Relaxed structures from a DFT study of SiMe3Cl adsorbed on Mo(110), with half a layer of O in threefold hollows (2×1)

They can include metastable forms and reference structures, such as a clean host or a free molecule. Learned potentials proposed many of the starting structures, and made any amorphous part.

A slab (C3ClH9Mo64O8Si), relaxed in r2SCAN+rVV10 with the first 32 atoms held:
86
Lattice="10.8912 0 0 -3.6304 10.2683 0 0 0 29" pbc="T T F"
Mo 0.908 1.284 5
Mo 3.63 1.284 5
Mo 6.353 1.284 5
Mo 9.076 1.284 5
Mo 0 3.851 5
Mo 2.723 3.851 5
Mo 5.446 3.851 5
Mo 8.168 3.851 5
Mo -0.908 6.418 5
Mo 1.815 6.418 5
Mo 4.538 6.418 5
Mo 7.261 6.418 5
Mo -1.815 8.985 5
Mo 0.908 8.985 5
Mo 3.63 8.985 5
Mo 6.353 8.985 5
Mo 0 0 7.223
Mo 2.723 0 7.223
Mo 5.446 0 7.223
Mo 8.168 0 7.223
Mo -0.908 2.567 7.223
Mo 1.815 2.567 7.223
Mo 4.538 2.567 7.223
Mo 7.261 2.567 7.223
Mo -1.815 5.134 7.223
Mo 0.908 5.134 7.223
Mo 3.63 5.134 7.223
Mo 6.353 5.134 7.223
Mo -2.723 7.701 7.223
Mo 0 7.701 7.223
Mo 2.723 7.701 7.223
Mo 5.446 7.701 7.223
Mo 3.61 1.3 9.424
Mo 9.059 1.304 9.424
Mo 2.703 3.864 9.428
Mo 8.146 3.865 9.427
Mo 1.8 6.437 9.443
Mo 7.241 6.431 9.428
Mo 0.897 8.992 9.441
Mo 6.336 8.999 9.426
Mo 0.902 1.291 9.483
Mo 6.347 1.293 9.477
Mo -0.003 3.859 9.481
Mo 5.437 3.86 9.486
Mo -0.912 6.425 9.483
Mo 4.523 6.434 9.492
Mo -1.815 8.99 9.484
Mo 3.627 8.992 9.488
Mo 5.339 0.095 11.602
Mo 10.789 0.08 11.625
Mo 4.426 2.648 11.632
Mo 9.871 2.647 11.628
Mo 3.519 5.211 11.63
Mo 8.952 5.2 11.622
Mo 8.048 7.784 11.63
Mo 1.834 2.533 11.697
Mo 7.275 2.539 11.696
Mo 0.913 5.093 11.687
Mo 6.364 5.1 11.701
Mo 0.007 7.672 11.704
Mo 5.47 7.67 11.692
Mo 2.609 7.762 11.707
Mo -0.889 10.239 11.691
Mo 4.562 10.243 11.679
O 1.31 0.911 12.817
O 6.759 0.905 12.812
O 0.396 3.472 12.812
O 5.834 3.473 12.822
O -0.537 6.02 12.798
O 4.932 6.048 12.82
O -1.42 8.615 12.817
O 4.101 8.649 12.824
Cl 1.679 7.525 14.354
H 4.598 0.697 14.454
H 3.826 10.222 14.96
H -0.369 9.99 15.1
C 4.246 0.137 15.326
Si 1.824 9.091 15.819
H 4.271 8.823 15.948
C 3.58 9.664 15.863
H 4.135 0.854 16.145
H 7.355 0.05 16.727
H 0.295 7.814 17.28
C 1.308 8.21 17.369
H 1.981 7.38 17.594
H 1.33 8.903 18.214

A slab (C3ClH9Mo64O8Si), relaxed in r2SCAN+rVV10 with the first 32 atoms held:
86
Lattice="10.8912 0 0 -3.6304 10.2683 0 0 0 29" pbc="T T F"
Mo 0.908 1.284 5
Mo 3.63 1.284 5
Mo 6.353 1.284 5
Mo 9.076 1.284 5
Mo 0 3.851 5
Mo 2.723 3.851 5
Mo 5.446 3.851 5
Mo 8.168 3.851 5
Mo -0.908 6.418 5
Mo 1.815 6.418 5
Mo 4.538 6.418 5
Mo 7.261 6.418 5
Mo -1.815 8.985 5
Mo 0.908 8.985 5
Mo 3.63 8.985 5
Mo 6.353 8.985 5
Mo 0 0 7.223
Mo 2.723 0 7.223
Mo 5.446 0 7.223
Mo 8.168 0 7.223
Mo -0.908 2.567 7.223
Mo 1.815 2.567 7.223
Mo 4.538 2.567 7.223
Mo 7.261 2.567 7.223
Mo -1.815 5.134 7.223
Mo 0.908 5.134 7.223
Mo 3.63 5.134 7.223
Mo 6.353 5.134 7.223
Mo -2.723 7.701 7.223
Mo 0 7.701 7.223
Mo 2.723 7.701 7.223
Mo 5.446 7.701 7.223
Mo 3.612 1.297 9.428
Mo 9.055 1.298 9.428
Mo 2.707 3.871 9.441
Mo 8.149 3.863 9.425
Mo 1.804 6.426 9.442
Mo 7.244 6.432 9.424
Mo 0.888 9.001 9.425
Mo 6.335 9.005 9.426
Mo 0.904 1.292 9.481
Mo 6.346 1.292 9.486
Mo -0.004 3.857 9.482
Mo 5.43 3.867 9.491
Mo -0.908 6.423 9.481
Mo 4.534 6.426 9.491
Mo -1.821 8.993 9.483
Mo 3.624 8.994 9.481
Mo 5.335 0.081 11.636
Mo 10.78 0.08 11.629
Mo 9.862 2.638 11.625
Mo 4.424 2.651 11.626
Mo 8.956 5.215 11.627
Mo 2.617 7.8 11.612
Mo 8.066 7.781 11.623
Mo 1.821 2.529 11.684
Mo 7.273 2.533 11.698
Mo 0.91 5.102 11.698
Mo 6.38 5.103 11.685
Mo 3.52 5.192 11.708
Mo 0.016 7.672 11.694
Mo 5.469 7.673 11.685
Mo -0.887 10.236 11.695
Mo 4.554 10.242 11.699
O 1.307 0.906 12.814
O 6.742 0.909 12.823
O 0.383 3.453 12.808
O 5.847 3.478 12.824
O -0.519 6.048 12.809
O 5.02 6.072 12.827
O -1.418 8.614 12.813
O 4.037 8.612 12.809
Cl 2.449 5.49 14.284
H 3.772 2.215 14.504
H 2.088 2.278 15.05
H 5.651 4.501 14.989
C 3.118 2.499 15.334
Si 3.355 4.271 15.813
C 5.126 4.79 15.9
H 5.221 5.869 16.029
H 3.381 1.861 16.183
H 5.609 4.295 16.748
H 1.315 4.491 17.188
C 2.37 4.735 17.317
H 2.453 5.802 17.529
H 2.742 4.187 18.187

A slab (C3ClH9Mo64O8Si), relaxed in r2SCAN+rVV10 with the first 32 atoms held:
86
Lattice="10.8912 0 0 -3.6304 10.2683 0 0 0 29" pbc="T T F"
Mo 0.908 1.284 5
Mo 3.63 1.284 5
Mo 6.353 1.284 5
Mo 9.076 1.284 5
Mo 0 3.851 5
Mo 2.723 3.851 5
Mo 5.446 3.851 5
Mo 8.168 3.851 5
Mo -0.908 6.418 5
Mo 1.815 6.418 5
Mo 4.538 6.418 5
Mo 7.261 6.418 5
Mo -1.815 8.985 5
Mo 0.908 8.985 5
Mo 3.63 8.985 5
Mo 6.353 8.985 5
Mo 0 0 7.223
Mo 2.723 0 7.223
Mo 5.446 0 7.223
Mo 8.168 0 7.223
Mo -0.908 2.567 7.223
Mo 1.815 2.567 7.223
Mo 4.538 2.567 7.223
Mo 7.261 2.567 7.223
Mo -1.815 5.134 7.223
Mo 0.908 5.134 7.223
Mo 3.63 5.134 7.223
Mo 6.353 5.134 7.223
Mo -2.723 7.701 7.223
Mo 0 7.701 7.223
Mo 2.723 7.701 7.223
Mo 5.446 7.701 7.223
Mo 3.621 1.293 9.438
Mo 9.057 1.299 9.426
Mo 2.704 3.866 9.427
Mo 8.151 3.872 9.424
Mo 1.796 6.43 9.428
Mo 7.239 6.433 9.428
Mo 0.893 9.003 9.439
Mo 6.333 8.999 9.429
Mo 0.904 1.29 9.482
Mo 6.347 1.291 9.49
Mo -0.006 3.858 9.483
Mo 5.439 3.86 9.482
Mo -0.91 6.427 9.483
Mo 4.529 6.427 9.486
Mo -1.82 8.993 9.483
Mo 3.618 8.999 9.488
Mo 10.768 0.083 11.627
Mo 9.878 2.649 11.625
Mo 4.428 2.651 11.622
Mo 3.52 5.209 11.635
Mo 8.963 5.215 11.628
Mo 2.611 7.774 11.622
Mo 8.046 7.774 11.629
Mo 5.319 0.056 11.703
Mo 1.83 2.537 11.687
Mo 7.283 2.545 11.682
Mo 0.925 5.1 11.698
Mo 6.368 5.107 11.697
Mo 0.007 7.662 11.689
Mo 5.459 7.669 11.7
Mo -0.905 10.233 11.687
Mo 4.556 10.239 11.692
O 1.308 0.909 12.814
O 6.808 0.956 12.814
O 0.4 3.476 12.816
O 5.849 3.48 12.809
O -0.513 6.04 12.813
O 4.925 6.044 12.819
O -1.435 8.605 12.804
O 4.023 8.614 12.813
H 3.054 2.404 14.406
Cl 1.161 9.665 14.492
H -2.142 10.147 15.024
H 4.677 2.663 15.068
C 3.674 2.301 15.302
Si 3.683 0.549 15.903
C -1.633 10.057 15.985
H 3.243 2.954 16.067
H -1.577 9 16.248
H 1.396 0.301 16.741
H 5.656 0.753 17.373
C 4.646 0.354 17.479
H 1.091 9.573 17.769
H 4.15 0.895 18.289

A slab (C3ClH9Mo64O8Si), relaxed in r2SCAN+rVV10 with the first 32 atoms held:
86
Lattice="10.8912 0 0 -3.6304 10.2683 0 0 0 29" pbc="T T F"
Mo 0.908 1.284 5
Mo 3.63 1.284 5
Mo 6.353 1.284 5
Mo 9.076 1.284 5
Mo 0 3.851 5
Mo 2.723 3.851 5
Mo 5.446 3.851 5
Mo 8.168 3.851 5
Mo -0.908 6.418 5
Mo 1.815 6.418 5
Mo 4.538 6.418 5
Mo 7.261 6.418 5
Mo -1.815 8.985 5
Mo 0.908 8.985 5
Mo 3.63 8.985 5
Mo 6.353 8.985 5
Mo 0 0 7.223
Mo 2.723 0 7.223
Mo 5.446 0 7.223
Mo 8.168 0 7.223
Mo -0.908 2.567 7.223
Mo 1.815 2.567 7.223
Mo 4.538 2.567 7.223
Mo 7.261 2.567 7.223
Mo -1.815 5.134 7.223
Mo 0.908 5.134 7.223
Mo 3.63 5.134 7.223
Mo 6.353 5.134 7.223
Mo -2.723 7.701 7.223
Mo 0 7.701 7.223
Mo 2.723 7.701 7.223
Mo 5.446 7.701 7.223
Mo 3.613 1.297 9.428
Mo 9.054 1.296 9.426
Mo 2.706 3.87 9.44
Mo 8.149 3.864 9.425
Mo 1.802 6.426 9.443
Mo 7.243 6.432 9.426
Mo 0.888 9 9.425
Mo 6.335 9.005 9.427
Mo 0.904 1.291 9.48
Mo 6.346 1.292 9.485
Mo -0.005 3.858 9.48
Mo 5.431 3.865 9.491
Mo -0.906 6.422 9.484
Mo 4.534 6.426 9.49
Mo -1.821 8.992 9.483
Mo 3.623 8.993 9.481
Mo 5.334 0.08 11.636
Mo 10.78 0.083 11.632
Mo 4.427 2.645 11.632
Mo 9.86 2.638 11.616
Mo 8.96 5.217 11.627
Mo 2.616 7.801 11.613
Mo 8.065 7.782 11.624
Mo 1.819 2.529 11.676
Mo 7.273 2.534 11.696
Mo 0.923 5.111 11.719
Mo 6.382 5.104 11.69
Mo 3.525 5.191 11.688
Mo 0.015 7.673 11.696
Mo 5.468 7.673 11.689
Mo -0.889 10.237 11.694
Mo 4.555 10.241 11.699
O 1.313 0.911 12.82
O 6.743 0.91 12.821
O 0.377 3.447 12.801
O 5.851 3.484 12.82
O -0.526 6.051 12.814
O 4.998 6.068 12.821
O -1.418 8.616 12.814
O 4.035 8.611 12.81
Cl 2.375 5.407 14.312
H 3.32 2.018 14.425
H 4.637 3.053 15.007
H 0.473 2.559 15.098
C 3.681 2.601 15.278
Si 2.433 3.858 15.812
C 0.721 3.175 15.962
H -0.023 3.97 16.038
H 3.853 1.895 16.098
H 0.658 2.557 16.862
H 3.953 5.264 17.155
C 2.977 4.803 17.314
H 2.264 5.59 17.566
H 3.055 4.128 18.171

A slab (C3ClH9Mo64O8Si), relaxed in r2SCAN+rVV10 with the first 32 atoms held:
86
Lattice="10.8912 0 0 -3.6304 10.2683 0 0 0 29" pbc="T T F"
Mo 0.908 1.284 5
Mo 3.63 1.284 5
Mo 6.353 1.284 5
Mo 9.076 1.284 5
Mo 0 3.851 5
Mo 2.723 3.851 5
Mo 5.446 3.851 5
Mo 8.168 3.851 5
Mo -0.908 6.418 5
Mo 1.815 6.418 5
Mo 4.538 6.418 5
Mo 7.261 6.418 5
Mo -1.815 8.985 5
Mo 0.908 8.985 5
Mo 3.63 8.985 5
Mo 6.353 8.985 5
Mo 0 0 7.223
Mo 2.723 0 7.223
Mo 5.446 0 7.223
Mo 8.168 0 7.223
Mo -0.908 2.567 7.223
Mo 1.815 2.567 7.223
Mo 4.538 2.567 7.223
Mo 7.261 2.567 7.223
Mo -1.815 5.134 7.223
Mo 0.908 5.134 7.223
Mo 3.63 5.134 7.223
Mo 6.353 5.134 7.223
Mo -2.723 7.701 7.223
Mo 0 7.701 7.223
Mo 2.723 7.701 7.223
Mo 5.446 7.701 7.223
Mo 3.611 1.295 9.399
Mo 2.708 3.865 9.419
Mo 1.796 6.437 9.426
Mo 7.246 6.43 9.425
Mo 0.893 9.003 9.422
Mo 6.339 9.007 9.439
Mo 0.896 1.296 9.483
Mo 6.346 1.278 9.468
Mo 9.046 1.304 9.455
Mo -0.016 3.863 9.508
Mo 5.45 3.854 9.474
Mo 8.165 3.865 9.461
Mo -0.908 6.433 9.478
Mo 4.531 6.428 9.478
Mo -1.819 8.989 9.48
Mo 3.629 8.998 9.487
Mo 5.315 0.12 11.586
Mo 10.77 0.125 11.643
Mo 4.441 2.643 11.6
Mo 3.503 5.225 11.622
Mo 8.069 7.736 11.634
Mo 2.616 7.781 11.618
Mo 1.861 2.53 11.666
Mo 9.927 2.574 11.709
Mo 0.928 5.094 11.682
Mo 6.317 5.129 11.668
Mo 8.923 5.236 11.676
Mo 0.019 7.656 11.683
Mo 5.466 7.689 11.693
Mo -0.872 10.222 11.682
Mo 4.537 10.248 11.712
Mo 7.246 2.555 11.755
O 1.35 0.892 12.808
O 0.528 3.47 12.825
O 5.784 3.517 12.808
O -0.449 6.067 12.821
O 4.922 6.073 12.804
O -1.431 8.6 12.801
O 4.028 8.603 12.814
O 6.76 0.834 13.08
Cl 8.682 3.512 13.647
H 0.899 9.554 14.648
Si 6.637 0.609 14.781
H 2.31 8.483 14.753
H 5.12 9.624 15.036
H 4.852 2.282 15.137
C 1.886 9.426 15.103
H 9.048 1.096 15.173
C 8.351 0.294 15.425
H 6.429 3.033 15.361
C 5.859 2.119 15.528
H 1.73 9.343 16.183
H 8.321 0.217 16.516
H 5.773 1.96 16.607

A slab (C3ClH9Mo64O8Si), relaxed in r2SCAN+rVV10 with the first 32 atoms held:
86
Lattice="10.8912 0 0 -3.6304 10.2683 0 0 0 29" pbc="T T F"
Mo 0.908 1.284 5
Mo 3.63 1.284 5
Mo 6.353 1.284 5
Mo 9.076 1.284 5
Mo 0 3.851 5
Mo 2.723 3.851 5
Mo 5.446 3.851 5
Mo 8.168 3.851 5
Mo -0.908 6.418 5
Mo 1.815 6.418 5
Mo 4.538 6.418 5
Mo 7.261 6.418 5
Mo -1.815 8.985 5
Mo 0.908 8.985 5
Mo 3.63 8.985 5
Mo 6.353 8.985 5
Mo 0 0 7.223
Mo 2.723 0 7.223
Mo 5.446 0 7.223
Mo 8.168 0 7.223
Mo -0.908 2.567 7.223
Mo 1.815 2.567 7.223
Mo 4.538 2.567 7.223
Mo 7.261 2.567 7.223
Mo -1.815 5.134 7.223
Mo 0.908 5.134 7.223
Mo 3.63 5.134 7.223
Mo 6.353 5.134 7.223
Mo -2.723 7.701 7.223
Mo 0 7.701 7.223
Mo 2.723 7.701 7.223
Mo 5.446 7.701 7.223
Mo 3.612 1.301 9.412
Mo 9.065 1.301 9.436
Mo 2.704 3.861 9.406
Mo 8.145 3.867 9.447
Mo 1.793 6.435 9.418
Mo 0.888 9.005 9.425
Mo 6.342 8.996 9.43
Mo 0.902 1.288 9.474
Mo 6.347 1.292 9.482
Mo 5.435 3.847 9.459
Mo -0.016 3.861 9.483
Mo -0.928 6.438 9.513
Mo 4.537 6.423 9.472
Mo 7.257 6.431 9.472
Mo -1.816 8.994 9.501
Mo 3.624 8.994 9.476
Mo 10.792 0.033 11.631
Mo 5.336 0.094 11.627
Mo 4.434 2.678 11.602
Mo 9.872 2.676 11.641
Mo 3.518 5.214 11.604
Mo 2.583 7.8 11.621
Mo 1.836 2.526 11.674
Mo 7.265 2.544 11.697
Mo 0.94 5.103 11.666
Mo 6.329 5.12 11.713
Mo 9.017 5.139 11.7
Mo 0.03 7.679 11.694
Mo 5.415 7.697 11.675
Mo 7.979 7.786 11.721
Mo -0.895 10.251 11.656
Mo 4.557 10.253 11.693
O 1.315 0.909 12.803
O 6.747 0.912 12.813
O 5.835 3.449 12.828
O 0.442 3.475 12.807
O -0.388 6.046 12.818
O 4.867 6.072 12.798
O 4.005 8.628 12.807
O -1.261 8.652 13.069
Cl 7.752 6.021 13.653
H 3.231 1.024 14.64
H 0.999 10.198 14.662
Si -1.132 8.902 14.766
H -3.228 10.179 15.015
C 3.621 0.093 15.055
H 0.646 7.224 15.137
H 7.345 8.444 15.183
H -0.934 6.496 15.408
C -2.838 9.242 15.416
C -0.352 7.407 15.541
H 3.724 0.234 16.136
H -2.797 9.336 16.505
H -0.246 7.597 16.614

A slab (C3ClH9Mo64O8Si), relaxed in rev-vdW-DF2 with the first 32 atoms held:
86
Lattice="10.9054 0 0 -3.6351 10.2817 0 0 0 29.0377" pbc="T T F"
Mo 0.909 1.286 5.007
Mo 3.635 1.286 5.007
Mo 6.361 1.286 5.007
Mo 9.088 1.286 5.007
Mo 0 3.856 5.007
Mo 2.727 3.856 5.007
Mo 5.453 3.856 5.007
Mo 8.179 3.856 5.007
Mo -0.909 6.426 5.007
Mo 1.817 6.426 5.007
Mo 4.544 6.426 5.007
Mo 7.27 6.426 5.007
Mo -1.817 8.997 5.007
Mo 0.909 8.997 5.007
Mo 3.635 8.997 5.007
Mo 6.361 8.997 5.007
Mo 0 0 7.232
Mo 2.727 0 7.232
Mo 5.453 0 7.232
Mo 8.179 0 7.232
Mo -0.909 2.57 7.232
Mo 1.817 2.57 7.232
Mo 4.544 2.57 7.232
Mo 7.27 2.57 7.232
Mo -1.817 5.141 7.232
Mo 0.909 5.141 7.232
Mo 3.635 5.141 7.232
Mo 6.361 5.141 7.232
Mo -2.727 7.711 7.232
Mo 0 7.711 7.232
Mo 2.727 7.711 7.232
Mo 5.453 7.711 7.232
Mo 3.614 1.303 9.435
Mo 9.069 1.308 9.434
Mo 2.705 3.87 9.44
Mo 8.155 3.871 9.437
Mo 7.249 6.44 9.439
Mo 6.343 9.012 9.436
Mo 0.902 1.292 9.495
Mo 6.354 1.296 9.489
Mo -0.004 3.865 9.493
Mo 5.442 3.865 9.498
Mo -0.914 6.434 9.496
Mo 1.802 6.447 9.454
Mo 4.528 6.442 9.504
Mo -1.82 9.002 9.496
Mo 0.897 9.004 9.451
Mo 3.629 9.004 9.501
Mo 5.344 0.099 11.62
Mo 10.8 0.089 11.64
Mo 4.428 2.658 11.649
Mo 9.88 2.657 11.644
Mo 3.52 5.223 11.645
Mo 8.959 5.213 11.638
Mo 8.054 7.8 11.645
Mo 1.828 2.544 11.707
Mo 7.275 2.55 11.705
Mo 0.905 5.107 11.697
Mo 6.363 5.114 11.71
Mo -0.004 7.686 11.71
Mo 5.466 7.688 11.701
Mo 2.604 7.78 11.728
Mo -0.898 10.258 11.701
Mo 4.56 10.265 11.688
O 1.315 0.915 12.841
O 6.77 0.911 12.836
O 0.4 3.48 12.837
O 5.846 3.482 12.846
O -0.537 6.035 12.822
O 4.942 6.06 12.843
O -1.42 8.628 12.84
O 4.112 8.67 12.847
Cl 1.747 7.464 14.391
H 4.478 0.571 14.486
H 3.77 10.259 15.021
H -0.448 9.837 15.189
C 4.167 0.016 15.386
Si 1.806 9.034 15.88
C 3.542 9.695 15.935
H 4.277 8.884 16.04
H 4.048 0.753 16.198
H 7.279 0.091 16.799
H 0.323 7.659 17.323
C 1.32 8.109 17.427
H 2.038 7.309 17.655
H 1.297 8.803 18.283

A slab (C3ClH9Mo64O8Si), relaxed in vdW-DF2 with the first 32 atoms held:
86
Lattice="11.1831 0 0 -3.7277 10.5435 0 0 0 29.7772" pbc="T T F"
Mo 0.932 1.318 5.134
Mo 3.727 1.318 5.134
Mo 6.523 1.318 5.134
Mo 9.319 1.318 5.134
Mo 0 3.954 5.134
Mo 2.796 3.954 5.134
Mo 5.592 3.954 5.134
Mo 8.387 3.954 5.134
Mo -0.932 6.59 5.134
Mo 1.864 6.59 5.134
Mo 4.66 6.59 5.134
Mo 7.456 6.59 5.134
Mo -1.864 9.226 5.134
Mo 0.932 9.226 5.134
Mo 3.727 9.226 5.134
Mo 6.523 9.226 5.134
Mo 0 0 7.417
Mo 2.796 0 7.417
Mo 5.592 0 7.417
Mo 8.387 0 7.417
Mo -0.932 2.636 7.417
Mo 1.864 2.636 7.417
Mo 4.66 2.636 7.417
Mo 7.456 2.636 7.417
Mo -1.864 5.272 7.417
Mo 0.932 5.272 7.417
Mo 3.727 5.272 7.417
Mo 6.523 5.272 7.417
Mo -2.796 7.907 7.417
Mo 0 7.907 7.417
Mo 2.796 7.907 7.417
Mo 5.592 7.907 7.417
Mo 0.928 1.325 9.739
Mo 3.705 1.336 9.678
Mo 6.52 1.327 9.736
Mo 9.299 1.338 9.678
Mo -0.001 3.962 9.738
Mo 2.774 3.97 9.682
Mo 5.586 3.962 9.742
Mo 8.364 3.97 9.681
Mo -0.933 6.598 9.74
Mo 1.845 6.609 9.689
Mo 4.652 6.601 9.744
Mo 7.434 6.605 9.682
Mo -1.865 9.232 9.739
Mo 0.915 9.238 9.686
Mo 3.723 9.231 9.745
Mo 6.504 9.242 9.681
Mo 5.462 0.096 11.925
Mo 11.056 0.087 11.942
Mo 4.528 2.722 11.946
Mo 10.117 2.722 11.944
Mo 9.179 5.348 11.941
Mo 3.595 5.356 11.944
Mo 8.249 7.995 11.946
Mo 1.895 2.596 12.012
Mo 7.484 2.599 12.013
Mo 0.957 5.228 12.006
Mo 6.55 5.231 12.015
Mo 0.024 7.869 12.013
Mo 5.627 7.87 12.011
Mo 2.66 7.984 11.982
Mo -0.901 10.506 12.007
Mo 4.695 10.511 12.002
O 1.345 0.926 13.137
O 6.935 0.922 13.136
O 0.408 3.56 13.133
O 5.994 3.559 13.141
O -0.54 6.187 13.12
O 5.066 6.201 13.137
O -1.455 8.837 13.135
O 4.172 8.858 13.134
H 4.614 0.497 14.974
Cl 1.735 7.627 15.148
H 3.819 10.376 15.426
H -0.407 10.107 15.748
C 4.299 0.023 15.909
C 3.6 9.975 16.417
Si 1.846 9.313 16.492
H 4.329 9.194 16.643
H 4.188 0.817 16.655
H 7.451 0.238 17.148
H 0.405 8.171 18.176
C 1.409 8.602 18.178
H 2.114 7.822 18.473
H 1.438 9.391 18.936

A slab (C3ClH9Mo64O8Si), relaxed in rev-vdW-DF2 with the first 32 atoms held:
86
Lattice="10.9054 0 0 -3.6351 10.2817 0 0 0 29.0377" pbc="T T F"
Mo 0.909 1.286 5.007
Mo 3.635 1.286 5.007
Mo 6.361 1.286 5.007
Mo 9.088 1.286 5.007
Mo 0 3.856 5.007
Mo 2.727 3.856 5.007
Mo 5.453 3.856 5.007
Mo 8.179 3.856 5.007
Mo -0.909 6.426 5.007
Mo 1.817 6.426 5.007
Mo 4.544 6.426 5.007
Mo 7.27 6.426 5.007
Mo -1.817 8.997 5.007
Mo 0.909 8.997 5.007
Mo 3.635 8.997 5.007
Mo 6.361 8.997 5.007
Mo 0 0 7.232
Mo 2.727 0 7.232
Mo 5.453 0 7.232
Mo 8.179 0 7.232
Mo -0.909 2.57 7.232
Mo 1.817 2.57 7.232
Mo 4.544 2.57 7.232
Mo 7.27 2.57 7.232
Mo -1.817 5.141 7.232
Mo 0.909 5.141 7.232
Mo 3.635 5.141 7.232
Mo 6.361 5.141 7.232
Mo -2.727 7.711 7.232
Mo 0 7.711 7.232
Mo 2.727 7.711 7.232
Mo 5.453 7.711 7.232
Mo 3.617 1.295 9.44
Mo 9.067 1.308 9.434
Mo 8.156 3.876 9.43
Mo 1.793 6.445 9.448
Mo 7.247 6.437 9.424
Mo 6.347 9.018 9.425
Mo 0.902 1.296 9.491
Mo 6.354 1.299 9.491
Mo -0.006 3.863 9.493
Mo 2.716 3.873 9.457
Mo 5.448 3.864 9.498
Mo -0.918 6.422 9.472
Mo 4.533 6.437 9.502
Mo -1.818 8.999 9.488
Mo 0.905 9.007 9.474
Mo 3.617 9.009 9.507
Mo 10.779 0.102 11.635
Mo 4.435 2.605 11.647
Mo 9.884 2.665 11.639
Mo 3.503 5.284 11.647
Mo 8.971 5.256 11.625
Mo 8.061 7.795 11.629
Mo 5.289 0.102 11.7
Mo 1.827 2.548 11.716
Mo 7.279 2.548 11.69
Mo 0.92 5.118 11.709
Mo 6.377 5.112 11.704
Mo -0.029 7.71 11.716
Mo 2.679 7.717 11.716
Mo 5.48 7.678 11.666
Mo -0.95 10.275 11.689
Mo 4.554 10.256 11.682
O 1.283 0.93 12.841
O 6.828 0.944 12.836
O 0.394 3.485 12.837
O 5.83 3.468 12.827
O -0.508 6.021 12.845
O -1.482 8.645 12.829
O 4.169 8.637 12.832
O 5.07 6.031 13.098
Cl 1.424 8.596 13.666
Si 5.157 5.925 14.83
H 3.911 3.771 14.926
H 7.653 5.877 14.862
H 6.987 4.222 14.975
H 2.79 5.159 14.996
H 5.715 8.325 15.189
C 3.769 4.782 15.335
C 6.844 5.264 15.291
H 3.962 8.069 15.331
C 4.944 7.63 15.554
H 3.729 4.701 16.434
H 6.952 5.309 16.388
H 5.051 7.554 16.648

A slab (C3ClH9Mo64O8Si), relaxed in vdW-DF2 with the first 32 atoms held:
86
Lattice="11.1831 0 0 -3.7277 10.5435 0 0 0 29.7772" pbc="T T F"
Mo 0.932 1.318 5.134
Mo 3.727 1.318 5.134
Mo 6.523 1.318 5.134
Mo 9.319 1.318 5.134
Mo 0 3.954 5.134
Mo 2.796 3.954 5.134
Mo 5.592 3.954 5.134
Mo 8.387 3.954 5.134
Mo -0.932 6.59 5.134
Mo 1.864 6.59 5.134
Mo 4.66 6.59 5.134
Mo 7.456 6.59 5.134
Mo -1.864 9.226 5.134
Mo 0.932 9.226 5.134
Mo 3.727 9.226 5.134
Mo 6.523 9.226 5.134
Mo 0 0 7.417
Mo 2.796 0 7.417
Mo 5.592 0 7.417
Mo 8.387 0 7.417
Mo -0.932 2.636 7.417
Mo 1.864 2.636 7.417
Mo 4.66 2.636 7.417
Mo 7.456 2.636 7.417
Mo -1.864 5.272 7.417
Mo 0.932 5.272 7.417
Mo 3.727 5.272 7.417
Mo 6.523 5.272 7.417
Mo -2.796 7.907 7.417
Mo 0 7.907 7.417
Mo 2.796 7.907 7.417
Mo 5.592 7.907 7.417
Mo 0.93 1.329 9.733
Mo 3.707 1.327 9.677
Mo 6.517 1.332 9.737
Mo 9.297 1.342 9.671
Mo -0.002 3.96 9.734
Mo 2.79 3.973 9.704
Mo 5.591 3.962 9.743
Mo 8.364 3.975 9.67
Mo -0.938 6.587 9.715
Mo 1.839 6.609 9.687
Mo 7.43 6.602 9.664
Mo -1.86 9.228 9.73
Mo 0.933 9.235 9.721
Mo 6.511 9.248 9.666
Mo 4.652 6.605 9.752
Mo 3.716 9.237 9.751
Mo 11.038 0.108 11.928
Mo 10.124 2.725 11.936
Mo 3.567 5.437 11.944
Mo 9.176 5.39 11.918
Mo 8.255 7.981 11.928
Mo 5.403 0.116 11.996
Mo 1.897 2.595 12.019
Mo 7.49 2.607 11.995
Mo 4.542 2.65 11.952
Mo 0.958 5.228 12.008
Mo 6.55 5.234 12.011
Mo -0.009 7.89 12.009
Mo 2.734 7.891 12.029
Mo 5.64 7.862 11.969
Mo -0.954 10.519 11.99
Mo 4.692 10.507 11.983
O 1.318 0.935 13.137
O 7.005 0.961 13.126
O 5.966 3.546 13.124
O 0.401 3.555 13.131
O -0.528 6.153 13.131
O -1.522 8.846 13.12
O 4.279 8.852 13.125
O 5.215 6.176 13.452
Cl 1.482 8.755 14.088
Si 5.271 6.089 15.195
H 3.953 3.966 15.324
H 7.774 5.957 15.311
H 7.057 4.336 15.389
H 2.877 5.374 15.398
H 5.879 8.486 15.568
C 3.844 4.978 15.723
C 6.937 5.373 15.708
H 4.129 8.275 15.667
C 5.087 7.816 15.914
H 3.817 4.905 16.815
H 7.014 5.403 16.8
H 5.165 7.746 17.004
